Relaxed structures: R-3m KHoS2(10-14) on P63/mmc MoSe2(0001)

3 cells of KHoS2(10-14) on 11 of MoSe2(0001), with [20-2-1] along [5-4-10]; the film is strained by +3.4% and −2.3% in the plane and +0.0% along its normal. The learned potential PET-MAD placed the film on the substrate, for up to three pairs of terminations. DFT then relaxed up to 6 Å on each side of the interface, with the rest of the substrate held and the rest of the film rigid, and the same atoms of each slab alone.

The interface (21 Ho, 21 K, 44 Mo, 42 S and 88 Se atoms), relaxed in r2SCAN+rVV10:
216
Lattice="-1.655 8.5995 0 -11.5849 -2.8665 0 0 0 57.6" pbc="T T F"
Se -9.925 -1.911 6.736
Se -11.58 0.955 6.736
Se -8.27 0.955 6.736
Se -4.96 0.955 6.736
Se -1.65 0.955 6.736
Se -9.925 3.822 6.736
Se -6.615 3.822 6.736
Se -3.305 3.822 6.736
Se -8.27 6.688 6.736
Se -4.96 6.688 6.736
Se -1.65 6.688 6.736
Mo -11.582 -0.956 8.39
Mo -8.272 -0.956 8.39
Mo -4.962 -0.956 8.39
Mo -9.927 1.91 8.39
Mo -6.617 1.91 8.39
Mo -3.307 1.91 8.39
Mo -11.582 4.777 8.39
Mo -8.272 4.777 8.39
Mo -4.962 4.777 8.39
Mo -1.652 4.777 8.39
Mo -3.307 7.643 8.39
Se -9.928 -1.912 10.039
Se -11.582 0.954 10.039
Se -8.273 0.954 10.039
Se -4.963 0.954 10.039
Se -1.653 0.954 10.039
Se -9.928 3.821 10.039
Se -6.617 3.821 10.039
Se -3.308 3.821 10.039
Se -8.273 6.687 10.039
Se -4.963 6.687 10.039
Se -1.653 6.687 10.039
Se -11.585 -0.955 13.324
Se -8.275 -0.956 13.324
Se -4.965 -0.955 13.324
Se -9.93 1.911 13.324
Se -6.62 1.911 13.324
Se -3.31 1.911 13.324
Se -11.585 4.777 13.324
Se -8.275 4.778 13.324
Se -4.965 4.777 13.324
Se -1.655 4.777 13.324
Se -3.31 7.644 13.324
Mo -9.93 -1.911 14.983
Mo -11.585 0.956 14.983
Mo -8.275 0.956 14.983
Mo -4.965 0.956 14.983
Mo -1.655 0.956 14.983
Mo -9.93 3.822 14.983
Mo -6.62 3.822 14.983
Mo -3.31 3.822 14.983
Mo -8.275 6.689 14.983
Mo -4.965 6.689 14.983
Mo -1.655 6.689 14.983
Se -11.585 -0.955 16.643
Se -8.275 -0.956 16.643
Se -4.965 -0.955 16.643
Se -9.93 1.911 16.643
Se -6.62 1.911 16.643
Se -3.31 1.911 16.643
Se -11.585 4.777 16.643
Se -8.275 4.778 16.643
Se -4.965 4.777 16.643
Se -1.655 4.777 16.643
Se -3.31 7.644 16.643
Se -9.93 -1.911 19.887
Se -11.585 0.956 19.887
Se -8.275 0.956 19.887
Se -4.965 0.956 19.887
Se -1.655 0.956 19.887
Se -9.93 3.822 19.887
Se -6.62 3.822 19.887
Se -3.31 3.822 19.887
Se -8.275 6.689 19.887
Se -4.965 6.689 19.887
Se -1.655 6.689 19.887
Mo -11.585 -0.955 21.546
Mo -8.275 -0.956 21.546
Mo -4.965 -0.955 21.546
Mo -9.93 1.911 21.546
Mo -6.62 1.911 21.546
Mo -3.31 1.911 21.546
Mo -11.585 4.777 21.546
Mo -8.275 4.778 21.546
Mo -4.965 4.777 21.546
Mo -1.655 4.777 21.546
Mo -3.31 7.644 21.546
Se -9.93 -1.911 23.206
Se -11.585 0.956 23.206
Se -8.275 0.956 23.206
Se -4.965 0.956 23.206
Se -1.655 0.956 23.206
Se -9.93 3.822 23.206
Se -6.62 3.822 23.206
Se -3.31 3.822 23.206
Se -8.275 6.689 23.206
Se -4.965 6.689 23.206
Se -1.655 6.689 23.206
Se -4.974 -0.952 26.438
Se -6.641 1.906 26.445
Se -8.299 4.773 26.444
Se -4.972 4.778 26.444
Se -8.29 -0.954 26.456
Se -11.593 -0.948 26.47
Se -9.948 1.911 26.472
Se -3.318 1.913 26.45
Se -11.606 4.78 26.468
Se -1.658 4.782 26.473
Se -3.316 7.655 26.459
Mo -9.937 -1.91 28.121
Mo -11.594 0.954 28.135
Mo -8.285 0.954 28.119
Mo -4.98 0.957 28.1
Mo -1.671 0.964 28.12
Mo -9.948 3.828 28.119
Mo -6.637 3.822 28.091
Mo -3.325 3.819 28.107
Mo -8.279 6.686 28.093
Mo -4.98 6.694 28.097
Mo -1.677 6.697 28.127
Se -4.988 4.781 29.747
Se -11.591 -0.965 29.784
Se -8.259 -0.964 29.767
Se -4.973 -0.951 29.754
Se -9.93 1.921 29.781
Se -6.626 1.919 29.755
Se -3.337 1.909 29.768
Se -11.608 4.782 29.785
Se -8.28 4.78 29.759
Se -1.681 4.779 29.777
Se -3.347 7.657 29.775
K -11.684 1.984 32.904
K -7.834 2.939 32.892
K -3.95 3.887 32.903
S -9.376 -0.086 32.971
S -5.489 0.858 32.952
S -1.64 1.803 32.957
Ho -10.886 -2.289 33.287
Ho -7.032 -1.321 33.284
Ho -3.158 -0.388 33.28
S -10.18 4.951 33.263
S -6.334 5.894 33.251
S -2.452 6.843 33.272
S -10.873 -2.401 35.905
S -7.01 -1.442 35.902
S -3.15 -0.494 35.899
K -9.342 0.591 36.006
K -5.48 1.544 35.995
K -1.619 2.499 35.997
Ho -10.173 4.817 35.991
Ho -6.313 5.769 35.985
Ho -2.45 6.724 35.993
S -11.691 2.536 36.159
S -7.832 3.491 36.156
S -3.971 4.445 36.157
S -10.181 4.839 38.738
S -6.319 5.795 38.738
S -2.458 6.75 38.738
K -10.873 -1.772 38.916
K -7.012 -0.816 38.916
K -3.15 0.139 38.916
Ho -11.701 2.528 38.917
Ho -7.84 3.483 38.917
Ho -3.978 4.439 38.917
S -9.359 1.173 39.096
S -5.498 2.128 39.096
S -1.636 3.084 39.096
S -11.755 2.508 41.661
S -7.894 3.463 41.661
S -4.032 4.419 41.661
Ho -9.414 1.152 41.84
Ho -5.552 2.107 41.84
Ho -1.691 3.063 41.84
K -10.241 5.452 41.84
K -6.379 6.407 41.84
K -2.518 7.363 41.84
S -10.933 -1.159 42.019
S -7.072 -0.203 42.019
S -3.21 0.752 42.019
S -9.468 1.132 44.584
S -5.606 2.087 44.584
S -1.744 3.043 44.584
Ho -10.988 -1.179 44.763
Ho -7.126 -0.224 44.763
Ho -3.265 0.732 44.763
K -11.815 3.12 44.763
K -7.953 4.076 44.763
K -4.092 5.032 44.763
S -10.301 6.065 44.942
S -6.439 7.02 44.942
S -2.578 7.976 44.942
S -10.993 -1.196 47.55
S -7.132 -0.241 47.55
S -3.27 0.715 47.55
K -9.472 1.696 47.715
K -5.61 2.651 47.715
K -1.749 3.607 47.715
Ho -10.308 6.063 47.72
Ho -6.446 7.019 47.72
Ho -2.584 7.974 47.72
S -11.813 3.703 47.78
S -7.951 4.658 47.78
S -4.09 5.614 47.78
Ho -11.802 3.567 50.426
Ho -7.941 4.522 50.426
Ho -4.079 5.478 50.426
S -10.29 5.926 50.472
S -6.429 6.881 50.472
S -2.567 7.837 50.472
K -10.982 -0.643 50.804
K -7.12 0.313 50.804
K -3.258 1.268 50.804
S -9.473 2.335 50.807
S -5.611 3.291 50.807
S -1.749 4.246 50.807

The strained slab of R-3m KHoS2(10-14) alone (21 Ho, 21 K and 42 S atoms), relaxed in r2SCAN+rVV10:
84
Lattice="-1.655 8.5995 0 -11.5849 -2.8665 0 0 0 32" pbc="T T F"
K -11.702 1.97 7.047
K -7.841 2.925 7.047
K -3.979 3.881 7.047
S -9.359 -0.089 7.065
S -5.497 0.867 7.065
S -1.635 1.822 7.065
S -10.196 4.956 7.404
S -6.334 5.911 7.404
S -2.472 6.867 7.404
Ho -10.891 -2.26 7.46
Ho -7.03 -1.305 7.46
Ho -3.168 -0.349 7.46
S -10.88 -2.396 10.07
S -7.019 -1.441 10.07
S -3.157 -0.485 10.07
K -9.355 0.589 10.141
K -5.493 1.544 10.141
K -1.632 2.5 10.141
Ho -10.181 4.812 10.14
Ho -6.319 5.767 10.14
Ho -2.457 6.723 10.14
S -11.701 2.534 10.306
S -7.84 3.489 10.306
S -3.978 4.444 10.306
S -10.188 4.821 12.897
S -6.326 5.777 12.897
S -2.464 6.732 12.897
K -10.88 -1.79 13.076
K -7.018 -0.834 13.076
K -3.157 0.121 13.076
Ho -11.708 2.51 13.076
Ho -7.846 3.466 13.076
Ho -3.985 4.421 13.076
S -9.366 1.155 13.255
S -5.504 2.11 13.255
S -1.643 3.066 13.255
S -11.762 2.49 15.82
S -7.9 3.445 15.82
S -4.038 4.401 15.82
Ho -9.42 1.134 15.999
Ho -5.559 2.09 15.999
Ho -1.697 3.045 15.999
K -10.247 5.434 15.999
K -6.386 6.39 15.999
K -2.524 7.345 15.999
S -10.94 -1.177 16.178
S -7.078 -0.221 16.178
S -3.217 0.734 16.178
S -9.474 1.114 18.743
S -5.612 2.069 18.743
S -1.751 3.025 18.743
Ho -10.994 -1.197 18.922
Ho -7.133 -0.242 18.922
Ho -3.271 0.714 18.922
K -11.821 3.103 18.922
K -7.96 4.058 18.922
K -4.098 5.014 18.922
S -10.307 6.047 19.101
S -6.446 7.002 19.101
S -2.584 7.958 19.101
S -11 -1.214 21.709
S -7.138 -0.259 21.709
S -3.277 0.697 21.709
K -9.478 1.678 21.874
K -5.617 2.634 21.874
K -1.755 3.589 21.874
S -11.819 3.685 21.94
S -7.958 4.64 21.94
S -4.096 5.596 21.94
Ho -10.314 6.045 21.879
Ho -6.453 7.001 21.879
Ho -2.591 7.956 21.879
Ho -11.809 3.549 24.586
Ho -7.947 4.504 24.586
Ho -4.086 5.46 24.586
S -10.297 5.908 24.631
S -6.435 6.864 24.631
S -2.574 7.819 24.631
K -10.988 -0.661 24.963
K -7.126 0.295 24.963
K -3.265 1.25 24.963
S -9.479 2.317 24.966
S -5.617 3.273 24.966
S -1.756 4.228 24.966
